Relaxed structures: Fm-3m NiSi2(111) on P-3m1 TiS2(0001)

3 cells of NiSi2(111) on 4 of TiS2(0001), with [11-2] along [11-20]; the film is strained by +3.7% and +3.7% in the plane and −2.1% along its normal. The learned potential PET-MAD placed the film on the substrate, for up to three pairs of terminations. DFT then relaxed up to 6 Å on each side of the interface, with the rest of the substrate held and the rest of the film rigid, and the same atoms of each slab alone.

The interface (12 Ni, 32 S, 24 Si and 16 Ti atoms), relaxed in r2SCAN+rVV10:
84
Lattice="6.8243 0 0 -3.4122 5.9101 0 0 0 46.08" pbc="T T F"
S 1.704 0.979 6.782
S 5.116 0.979 6.782
S -0.002 3.934 6.782
S 3.41 3.934 6.782
Ti 1.701 2.942 8.193
Ti 5.113 2.942 8.193
Ti -0.005 5.897 8.193
Ti 3.407 5.897 8.193
S -0.002 1.965 9.597
S 3.411 1.965 9.597
S -1.708 4.92 9.597
S 1.704 4.92 9.597
S 1.706 0.985 12.508
S 5.118 0.985 12.508
S 0 3.94 12.508
S 3.412 3.94 12.508
Ti 0 0 13.914
Ti 3.412 0 13.914
Ti -1.706 2.955 13.914
Ti 1.706 2.955 13.914
S 0 1.97 15.321
S 3.412 1.97 15.321
S -1.706 4.925 15.321
S 1.706 4.925 15.321
S 1.706 0.985 18.231
S 5.118 0.985 18.231
S 0 3.94 18.231
S 3.412 3.94 18.231
Ti 0 0 19.638
Ti 3.412 0 19.638
Ti -1.706 2.955 19.638
Ti 1.706 2.955 19.638
S 0 1.97 21.045
S 3.412 1.97 21.045
S -1.706 4.925 21.045
S 1.706 4.925 21.045
S 1.713 0.977 23.901
S 5.105 0.988 23.9
S 0.008 3.952 23.903
S 3.413 3.941 23.952
Ti 0.043 0.038 25.272
Ti 5.138 2.904 25.27
Ti 1.663 2.966 25.278
Ti 0.005 5.906 25.281
S 0.003 1.969 26.721
S 3.51 1.953 26.796
S 1.646 4.855 26.798
S -1.736 5.017 26.797
Si 4.406 1.958 28.925
Si 1.196 4.069 28.925
Si -2.193 5.793 28.925
Ni -0.001 1.971 29.451
Ni 3.412 3.941 29.734
Ni 3.411 0.001 29.777
Si 5.702 0.02 30.231
Si 2.252 1.976 30.234
Si -1.129 3.921 30.234
Si -0.004 1.969 31.798
Si 3.407 0 31.987
Si 3.408 3.94 31.96
Ni 5.703 0.026 32.607
Ni 2.241 1.979 32.609
Ni -1.129 3.914 32.609
Si 4.535 1.971 33.315
Si 1.138 3.951 33.316
Si -2.272 5.902 33.316
Si 2.255 1.946 34.935
Si -1.157 3.916 34.935
Si 2.255 5.886 34.935
Ni 4.529 1.947 35.627
Ni 1.117 3.917 35.627
Ni -2.296 5.887 35.627
Si -0.02 1.946 36.36
Si 3.392 3.916 36.36
Si -0.02 5.886 36.36
Si 4.525 1.952 37.985
Si 1.113 3.922 37.985
Si -2.299 5.892 37.985
Ni -0.025 1.953 38.639
Ni 3.387 3.923 38.639
Ni -0.025 5.893 38.639
Si 2.251 1.954 39.355
Si -1.161 3.924 39.355
Si 2.251 5.894 39.355

The strained slab of Fm-3m NiSi2(111) alone (12 Ni and 24 Si atoms), relaxed in r2SCAN+rVV10:
36
Lattice="6.8243 0 0 -3.4122 5.9101 0 0 0 24" pbc="T T F"
Si 1.132 0.01 6.785
Si 4.545 1.98 6.785
Si 1.132 3.95 6.785
Ni 3.409 0.013 7.471
Ni -0.004 1.983 7.471
Ni 3.409 3.953 7.471
Si 5.684 0.014 8.113
Si 2.272 1.984 8.113
Si -1.141 3.954 8.113
Si 3.412 0.017 9.745
Si 0 1.987 9.745
Si 3.412 3.957 9.745
Ni 5.687 0.018 10.467
Ni 2.275 1.988 10.467
Ni -1.137 3.958 10.467
Si 1.137 0.016 11.196
Si 4.549 1.986 11.196
Si 1.137 3.956 11.196
Si 5.681 0.008 12.805
Si 2.269 1.978 12.805
Si -1.143 3.948 12.805
Ni 1.131 0.009 13.497
Ni 4.543 1.979 13.497
Ni 1.131 3.949 13.497
Si 3.407 0.008 14.23
Si -0.005 1.978 14.23
Si 3.407 3.948 14.23
Si 1.128 0.014 15.855
Si 4.54 1.984 15.855
Si 1.128 3.954 15.855
Ni 3.402 0.016 16.508
Ni -0.011 1.986 16.508
Ni 3.401 3.956 16.508
Si 5.678 0.016 17.225
Si 2.265 1.986 17.225
Si -1.147 3.956 17.225
